Relaxed crystal structures

TaMo2O6 (P42nm), relaxed in HSE06:
{"group": "P4_2nm", "cell": {"a": 4.78, "c": 9.141}, "sites": [["Ta", "2a", 0, 0, 0], ["Mo", "2a", 0, 0, 0.3383], ["Mo", "2a", 0, 0, 0.6638], ["O", "4c", 0.291, 0.291, 0.0061], ["O", "4c", 0.3076, 0.3076, 0.3391], ["O", "4c", 0.2973, 0.2973, 0.6622]]}

NbMo2O6 (Pc), relaxed in r2SCAN+U:
{"group": "Pn", "cell": {"a": 4.759, "b": 4.772, "c": 9.398, "beta": 90.5}, "sites": [["Nb", "2a", 0, 0.2592, 0], ["Mo", "2a", 0.0077, 0.2419, 0.3343], ["Mo", "2a", 0.0071, 0.2457, 0.6657], ["O", "2a", 0.2177, 0.0397, 0.5034], ["O", "2a", 0.8094, 0.4495, 0.5063], ["O", "2a", 0.1995, 0.0677, 0.836], ["O", "2a", 0.8193, 0.4455, 0.8411], ["O", "2a", 0.3125, 0.5463, 0.6588], ["O", "2a", 0.7142, 0.9471, 0.6584]]}

MoSbO4 (P-421m), relaxed in HSE06:
{"group": "P-42_1m", "cell": {"a": 4.951, "c": 6.497}, "sites": [["Sb", "2c", 0, 0.5, 0.1199], ["Mo", "2c", 0, 0.5, 0.6308], ["O", "4e", 0.248, 0.748, 0.4265], ["O", "4e", 0.1796, 0.6796, 0.8714]]}

TaMo2O6 (P-421m), relaxed in r2SCAN+U:
{"group": "P-42_1m", "cell": {"a": 4.73, "c": 9.536}, "sites": [["Ta", "2c", 0, 0.5, 0.0874], ["Mo", "2c", 0, 0.5, 0.4191], ["Mo", "2c", 0, 0.5, 0.7511], ["O", "4e", 0.19, 0.69, 0.24], ["O", "4e", 0.1986, 0.6986, 0.5835], ["O", "4e", 0.2019, 0.7019, 0.9285]]}

TaMo2O6 (Pna21), relaxed in r2SCAN+U:
{"group": "Pna2_1", "cell": {"a": 5.207, "b": 5.733, "c": 14.195}, "sites": [["Ta", "4a", 0.2606, 0.4123, 0], ["Mo", "4a", 0.756, 0.602, 0.169], ["Mo", "4a", 0.7596, 0.6, 0.8295], ["O", "4a", 0.411, 0.623, 0.0857], ["O", "4a", 0.9404, 0.3609, 0.0706], ["O", "4a", 0.586, 0.3591, 0.2584], ["O", "4a", 0.1061, 0.6233, 0.9116], ["O", "4a", 0.5876, 0.3716, 0.926], ["O", "4a", 0.9077, 0.3659, 0.7492]]}
